Relaxed surfaces of MnGaCo2 (P4/mmm)

Miller indices refer to the conventional cell with roughly a = 2.9 Å, c = 5.6 Å. A slab's termination, or an adsorbate's site, needn't be the most stable one. Unless it was free, the lattice is the bulk crystal's, which may come from another functional.

A (110) slab (20 Co, 10 Ga and 10 Mn atoms), relaxed in r2SCAN:
40
Lattice="4.1113 0 0 0 11.1854 0 0 0 22.5027" pbc="T T F"
Ga 0 2.796 7.009
Ga 0 8.389 7.009
Co 2.056 1.442 7.142
Co 2.056 4.151 7.142
Co 2.056 7.034 7.142
Co 2.056 9.744 7.142
Mn 0 0 7.215
Mn 0 5.593 7.215
Mn 2.056 0 9.175
Co 0 1.419 9.2
Ga 2.056 2.796 9.196
Co 0 4.174 9.2
Mn 2.056 5.593 9.175
Co 0 7.011 9.2
Ga 2.056 8.389 9.196
Co 0 9.767 9.2
Mn 0 0 11.251
Co 2.056 1.4 11.251
Ga 0 2.796 11.251
Co 2.056 4.193 11.251
Mn 0 5.593 11.251
Co 2.056 6.992 11.251
Ga 0 8.389 11.251
Co 2.056 9.786 11.251
Mn 2.056 0 13.328
Co 0 1.419 13.303
Ga 2.056 2.796 13.307
Co 0 4.174 13.303
Mn 2.056 5.593 13.328
Co 0 7.011 13.303
Ga 2.056 8.389 13.307
Co 0 9.767 13.303
Mn 0 0 15.287
Mn 0 5.593 15.287
Co 2.056 1.442 15.361
Co 2.056 4.151 15.361
Co 2.056 7.034 15.361
Co 2.056 9.744 15.361
Ga 0 2.796 15.494
Ga 0 8.389 15.494

A (110) slab with N added as an adsorbate (40 Co, 20 Ga, 20 Mn and 1 N atoms, net moment 2.6 μB), relaxed in r2SCAN with the first 48 atoms held:
81
Lattice="8.2227 0 0 0 11.1854 0 0 0 22.5027" pbc="T T F"
Ga 0 2.796 5.759
Ga 4.111 2.796 5.759
Ga 0 8.389 5.759
Ga 4.111 8.389 5.759
Co 2.056 1.442 5.892
Co 6.167 1.442 5.892
Co 2.056 4.151 5.892
Co 6.167 4.151 5.892
Co 2.056 7.034 5.892
Co 6.167 7.034 5.892
Co 2.056 9.744 5.892
Co 6.167 9.744 5.892
Mn 0 0 5.965
Mn 4.111 0 5.965
Mn 0 5.593 5.965
Mn 4.111 5.593 5.965
Mn 2.056 0 7.925
Mn 6.167 0 7.925
Ga 2.056 2.796 7.946
Ga 6.167 2.796 7.946
Mn 2.056 5.593 7.925
Mn 6.167 5.593 7.925
Ga 2.056 8.389 7.946
Ga 6.167 8.389 7.946
Co 0 1.419 7.95
Co 4.111 1.419 7.95
Co 0 4.174 7.95
Co 4.111 4.174 7.95
Co 0 7.011 7.95
Co 4.111 7.011 7.95
Co 0 9.767 7.95
Co 4.111 9.767 7.95
Mn 0 0 10.001
Mn 4.111 0 10.001
Co 2.056 1.4 10.001
Co 6.167 1.4 10.001
Ga 0 2.796 10.001
Ga 4.111 2.796 10.001
Co 2.056 4.193 10.001
Co 6.167 4.193 10.001
Mn 0 5.593 10.001
Mn 4.111 5.593 10.001
Co 2.056 6.992 10.001
Co 6.167 6.992 10.001
Ga 0 8.389 10.001
Ga 4.111 8.389 10.001
Co 2.056 9.786 10.001
Co 6.167 9.786 10.001
Ga 2.056 2.854 11.983
Ga 2.056 8.332 11.983
Mn 2.055 0 12.06
Mn 6.167 0 12.103
Co 0.015 1.43 12.091
Co 4.096 1.429 12.091
Ga 6.167 2.782 12.056
Co 4.127 4.184 12.059
Co 8.207 4.184 12.059
Mn 2.055 5.593 12.061
Mn 6.167 5.593 12.069
Co 4.127 7.001 12.059
Co 8.207 7.001 12.059
Ga 6.167 8.404 12.056
Co 0.015 9.756 12.091
Co 4.096 9.756 12.091
Co 2.056 1.685 14.021
Co 2.056 9.501 14.022
Mn 0.04 0 14.126
Mn 4.07 0 14.125
Co 6.167 1.427 14.138
Co 2.056 4.195 14.102
Co 6.167 4.155 14.097
Mn 4.126 5.593 14.062
Mn 8.207 5.593 14.062
Co 2.056 6.99 14.103
Co 6.167 7.031 14.097
Co 6.167 9.759 14.137
Ga 4.136 2.842 14.282
Ga 8.198 2.842 14.28
Ga 4.136 8.343 14.282
Ga 8.198 8.344 14.28
N 2.055 0 14.442

A (110) slab with O added as an adsorbate (40 Co, 20 Ga, 20 Mn and 1 O atoms, net moment 0.4 μB), relaxed in r2SCAN with the first 48 atoms held:
81
Lattice="8.2227 0 0 0 11.1854 0 0 0 22.5027" pbc="T T F"
Ga 0 2.796 5.759
Ga 4.111 2.796 5.759
Ga 0 8.389 5.759
Ga 4.111 8.389 5.759
Co 2.056 1.442 5.892
Co 6.167 1.442 5.892
Co 2.056 4.151 5.892
Co 6.167 4.151 5.892
Co 2.056 7.034 5.892
Co 6.167 7.034 5.892
Co 2.056 9.744 5.892
Co 6.167 9.744 5.892
Mn 0 0 5.965
Mn 4.111 0 5.965
Mn 0 5.593 5.965
Mn 4.111 5.593 5.965
Mn 2.056 0 7.925
Mn 6.167 0 7.925
Ga 2.056 2.796 7.946
Ga 6.167 2.796 7.946
Mn 2.056 5.593 7.925
Mn 6.167 5.593 7.925
Ga 2.056 8.389 7.946
Ga 6.167 8.389 7.946
Co 0 1.419 7.95
Co 4.111 1.419 7.95
Co 0 4.174 7.95
Co 4.111 4.174 7.95
Co 0 7.011 7.95
Co 4.111 7.011 7.95
Co 0 9.767 7.95
Co 4.111 9.767 7.95
Mn 0 0 10.001
Mn 4.111 0 10.001
Co 2.056 1.4 10.001
Co 6.167 1.4 10.001
Ga 0 2.796 10.001
Ga 4.111 2.796 10.001
Co 2.056 4.193 10.001
Co 6.167 4.193 10.001
Mn 0 5.593 10.001
Mn 4.111 5.593 10.001
Co 2.056 6.992 10.001
Co 6.167 6.992 10.001
Ga 0 8.389 10.001
Ga 4.111 8.389 10.001
Co 2.056 9.786 10.001
Co 6.167 9.786 10.001
Mn 2.055 0 12.045
Ga 6.165 2.808 12.042
Co 4.104 4.176 12.049
Co 8.22 4.18 12.039
Co 4.104 7.01 12.049
Co 8.22 7.006 12.039
Ga 6.165 8.377 12.041
Mn 6.169 0 12.076
Co 4.115 1.419 12.068
Co 8.221 1.414 12.082
Ga 2.052 2.784 12.071
Mn 2.053 5.593 12.066
Mn 6.157 5.593 12.073
Ga 2.052 8.401 12.071
Co 4.116 9.766 12.068
Co 8.221 9.772 12.082
Mn 4.091 5.593 14.036
Mn 8.212 5.593 14.036
Mn 4.178 0 14.069
Mn 8.117 0 14.104
Co 6.155 1.477 14.092
Co 2.047 4.149 14.081
Co 6.138 4.161 14.105
Co 2.047 7.036 14.081
Co 6.138 7.024 14.105
Co 6.155 9.708 14.091
Co 2.017 1.432 14.189
Ga 8.201 2.855 14.224
Ga 8.201 8.33 14.224
Co 2.017 9.753 14.189
Ga 4.083 2.8 14.255
Ga 4.083 8.385 14.255
O 1.44 0 15.197

A (110) slab (40 Co, 20 Ga and 20 Mn atoms), relaxed in r2SCAN with the first 48 atoms held:
80
Lattice="8.2227 0 0 0 11.1854 0 0 0 22.5027" pbc="T T F"
Ga 0 2.796 5.759
Ga 4.111 2.796 5.759
Ga 0 8.389 5.759
Ga 4.111 8.389 5.759
Co 2.056 1.442 5.892
Co 6.167 1.442 5.892
Co 2.056 4.151 5.892
Co 6.167 4.151 5.892
Co 2.056 7.034 5.892
Co 6.167 7.034 5.892
Co 2.056 9.744 5.892
Co 6.167 9.744 5.892
Mn 0 0 5.965
Mn 4.111 0 5.965
Mn 0 5.593 5.965
Mn 4.111 5.593 5.965
Mn 2.056 0 7.925
Mn 6.167 0 7.925
Ga 2.056 2.796 7.946
Ga 6.167 2.796 7.946
Mn 2.056 5.593 7.925
Mn 6.167 5.593 7.925
Ga 2.056 8.389 7.946
Ga 6.167 8.389 7.946
Co 0 1.419 7.95
Co 4.111 1.419 7.95
Co 0 4.174 7.95
Co 4.111 4.174 7.95
Co 0 7.011 7.95
Co 4.111 7.011 7.95
Co 0 9.767 7.95
Co 4.111 9.767 7.95
Mn 0 0 10.001
Mn 4.111 0 10.001
Co 2.056 1.4 10.001
Co 6.167 1.4 10.001
Ga 0 2.796 10.001
Ga 4.111 2.796 10.001
Co 2.056 4.193 10.001
Co 6.167 4.193 10.001
Mn 0 5.593 10.001
Mn 4.111 5.593 10.001
Co 2.056 6.992 10.001
Co 6.167 6.992 10.001
Ga 0 8.389 10.001
Ga 4.111 8.389 10.001
Co 2.056 9.786 10.001
Co 6.167 9.786 10.001
Mn 2.053 0 12.08
Mn 6.164 0 12.076
Co 4.111 1.419 12.054
Co 8.219 1.419 12.055
Ga 2.054 2.792 12.058
Ga 6.165 2.799 12.054
Co -0.001 4.173 12.054
Co 4.108 4.174 12.054
Mn 2.053 5.593 12.077
Mn 6.165 5.593 12.079
Co -0.001 7.012 12.054
Co 4.108 7.012 12.054
Ga 2.054 8.393 12.058
Ga 6.165 8.386 12.053
Co 4.111 9.766 12.054
Co 8.219 9.766 12.055
Mn 4.116 0 14.04
Mn 8.211 0 14.042
Mn 4.106 5.593 14.04
Mn 8.22 5.593 14.041
Co 2.052 1.435 14.117
Co 6.163 1.446 14.103
Co 2.053 4.151 14.107
Co 6.161 4.153 14.11
Co 2.053 7.034 14.107
Co 6.161 7.032 14.109
Co 2.052 9.75 14.117
Co 6.163 9.739 14.103
Ga 4.106 2.796 14.247
Ga 8.22 2.797 14.243
Ga 4.106 8.389 14.247
Ga 8.22 8.388 14.243
